Relaxed structures from a DFT study of a vacancy of As in InGaAs2 (P-4m2); In and Ga in alternate (001) planes (the real alloy is mostly random)

They can include metastable forms, forms that only their symmetry keeps from distorting, and reference structures, such as a clean host or a free molecule. Many lattices were held, and may come from another functional. Learned potentials proposed many of the starting structures, and made any amorphous part.

A supercell with the defect (107 As, 54 Ga and 54 In atoms, charge +1), relaxed in r2SCAN:
215
Lattice="12.459 -12.459 0 12.459 12.459 0 0 0 17.7673" pbc="T T T"
In 12.452 -4.169 0.006
In 16.619 -4.169 0.006
In 12.451 4.171 0.004
In 16.62 4.172 0.004
As 12.453 -10.387 1.612
As 8.306 -6.23 1.592
As 12.452 -6.246 1.61
As 16.619 -6.246 1.611
As 4.159 -2.069 1.612
As 8.316 -2.073 1.606
As 12.456 -2.078 1.597
As 16.615 -2.078 1.597
As 20.755 -2.073 1.607
As 4.159 2.072 1.612
As 8.316 2.074 1.607
As 12.455 2.082 1.598
As 16.616 2.082 1.598
As 20.755 2.074 1.607
As 8.306 6.229 1.592
As 12.452 6.248 1.61
As 16.619 6.248 1.61
As 12.453 10.39 1.612
Ga 14.535 -2.103 2.931
Ga 14.535 2.095 2.931
Ga 10.374 -6.251 2.96
Ga 14.535 -6.258 2.952
Ga 6.237 -6.215 2.96
Ga 2.076 -2.073 2.959
Ga 6.24 -2.075 2.962
Ga 10.39 -2.078 2.959
Ga 18.68 -2.078 2.959
Ga 22.831 -2.075 2.962
Ga 2.076 2.065 2.959
Ga 6.24 2.068 2.961
Ga 10.39 2.07 2.96
Ga 18.681 2.07 2.96
Ga 22.831 2.068 2.961
Ga 6.238 6.208 2.96
Ga 10.375 6.244 2.96
Ga 14.535 6.25 2.954
As 10.366 -8.322 4.326
As 14.535 -8.323 4.321
As 10.369 -4.161 4.308
As 14.535 -4.17 4.3
As 18.702 -4.161 4.308
As 6.244 -4.144 4.326
As 2.076 -0.003 4.321
As 6.243 -0.003 4.322
As 10.389 -0.004 4.329
As 14.535 -0.004 4.258
As 18.682 -0.004 4.329
As 22.828 -0.003 4.322
As 6.246 4.137 4.326
As 10.37 4.154 4.31
As 14.535 4.162 4.302
As 18.701 4.154 4.31
As 10.368 8.315 4.326
As 14.535 8.317 4.322
In 12.451 -8.331 5.92
In 12.452 -4.198 5.889
In 16.618 -4.198 5.889
In 4.16 -4.128 5.922
In 8.316 -4.142 5.946
In 20.755 -4.141 5.946
In 4.16 0.001 5.921
In 8.313 0.002 5.939
In 12.501 0.001 5.884
In 16.569 0.001 5.884
In 20.758 0.002 5.939
In 24.911 0.001 5.921
In 4.161 4.128 5.92
In 8.315 4.144 5.947
In 20.755 4.144 5.947
In 12.454 4.194 5.894
In 16.617 4.195 5.893
In 12.452 8.331 5.922
As 12.446 -10.395 7.544
As 8.306 -6.228 7.538
As 12.456 -6.249 7.527
As 16.615 -6.248 7.527
As 4.166 -2.063 7.543
As 12.445 -2.081 7.508
As 16.626 -2.08 7.508
As 4.166 2.064 7.543
As 12.45 2.077 7.514
As 16.621 2.078 7.514
As 8.306 6.231 7.538
As 12.456 6.248 7.529
As 16.615 6.248 7.529
As 12.446 10.396 7.543
As 8.34 -2.063 7.559
As 20.731 -2.063 7.559
As 8.341 2.066 7.561
As 20.73 2.066 7.561
Ga 14.535 -2.563 8.609
Ga 14.535 2.536 8.635
Ga 14.535 -6.321 8.868
Ga 6.231 -6.223 8.889
Ga 10.381 -6.242 8.888
Ga 2.077 -2.054 8.885
Ga 6.249 -2.068 8.898
Ga 10.401 -2.063 8.943
Ga 18.67 -2.063 8.943
Ga 22.822 -2.068 8.897
Ga 2.077 2.049 8.884
Ga 6.249 2.062 8.897
Ga 10.403 2.058 8.942
Ga 18.668 2.059 8.942
Ga 22.822 2.062 8.897
Ga 6.231 6.217 8.888
Ga 10.381 6.236 8.889
Ga 14.536 6.314 8.871
As 10.376 -8.313 10.242
As 6.236 -4.15 10.242
As 10.39 -4.164 10.243
As 18.681 -4.164 10.243
As 6.236 4.146 10.242
As 10.391 4.16 10.244
As 18.68 4.16 10.244
As 10.376 8.309 10.242
As 14.535 -8.352 10.251
As 14.535 -4.278 10.291
As 2.077 -0.001 10.261
As 6.32 -0.002 10.265
As 10.665 -0.001 10.305
As 18.405 -0.001 10.305
As 22.751 -0.002 10.265
As 14.536 4.272 10.294
As 14.535 8.348 10.253
In 13.016 0.007 11.734
In 16.054 0.007 11.734
In 4.198 0.002 11.838
In 8.47 0.001 11.833
In 20.6 0.001 11.833
In 24.873 0.002 11.838
In 8.301 -8.303 11.852
In 12.45 -8.309 11.85
In 8.311 -4.153 11.852
In 20.76 -4.153 11.852
In 4.162 -4.144 11.852
In 12.43 -4.139 11.886
In 16.64 -4.139 11.886
In 4.162 4.15 11.85
In 12.431 4.146 11.888
In 16.64 4.146 11.889
In 8.31 4.156 11.852
In 12.449 8.315 11.852
As 8.332 -2.068 13.443
As 20.739 -2.068 13.443
As 12.502 -2.02 13.417
As 16.569 -2.02 13.417
As 12.498 2.026 13.418
As 16.573 2.026 13.418
As 8.331 2.071 13.443
As 20.74 2.071 13.443
As 12.45 -10.386 13.453
As 8.306 -6.228 13.456
As 12.462 -6.236 13.46
As 16.609 -6.236 13.46
As 4.161 -2.067 13.454
As 4.162 2.073 13.453
As 8.306 6.231 13.456
As 12.461 6.242 13.462
As 16.609 6.242 13.462
As 12.451 10.392 13.454
Ga 6.23 -6.23 14.811
Ga 10.383 -6.236 14.809
Ga 14.535 -6.242 14.818
Ga 2.076 -2.071 14.803
Ga 6.245 -2.071 14.798
Ga 10.413 -2.059 14.777
Ga 14.535 -2.118 14.813
Ga 18.658 -2.059 14.777
Ga 22.826 -2.071 14.798
Ga 2.077 2.065 14.803
Ga 6.245 2.065 14.797
Ga 10.412 2.055 14.779
Ga 14.535 2.112 14.811
Ga 18.659 2.055 14.779
Ga 22.826 2.065 14.797
Ga 6.229 6.223 14.809
Ga 10.381 6.229 14.81
Ga 14.535 6.236 14.82
As 10.401 -4.143 16.139
As 18.669 -4.143 16.139
As 14.535 -0.002 16.139
As 10.398 4.139 16.14
As 18.673 4.139 16.14
As 10.372 -8.317 16.155
As 14.535 -8.321 16.162
As 14.536 -4.176 16.182
As 6.242 -4.147 16.156
As 2.076 -0.002 16.163
As 6.241 -0.002 16.16
As 10.398 -0.002 16.154
As 18.673 -0.003 16.154
As 22.83 -0.002 16.16
As 6.24 4.143 16.155
As 14.535 4.171 16.181
As 10.37 8.312 16.156
As 14.535 8.318 16.163
In 12.451 -8.32 17.761
In 4.162 -4.137 17.762
In 8.326 -4.143 17.753
In 20.745 -4.143 17.754
In 4.16 0.001 17.764
In 8.322 0.001 17.759
In 12.478 0.002 17.755
In 16.593 0.002 17.755
In 20.749 0.001 17.759
In 24.911 0.001 17.764
In 4.161 4.139 17.761
In 8.324 4.144 17.754
In 20.747 4.144 17.754
In 12.45 8.322 17.761
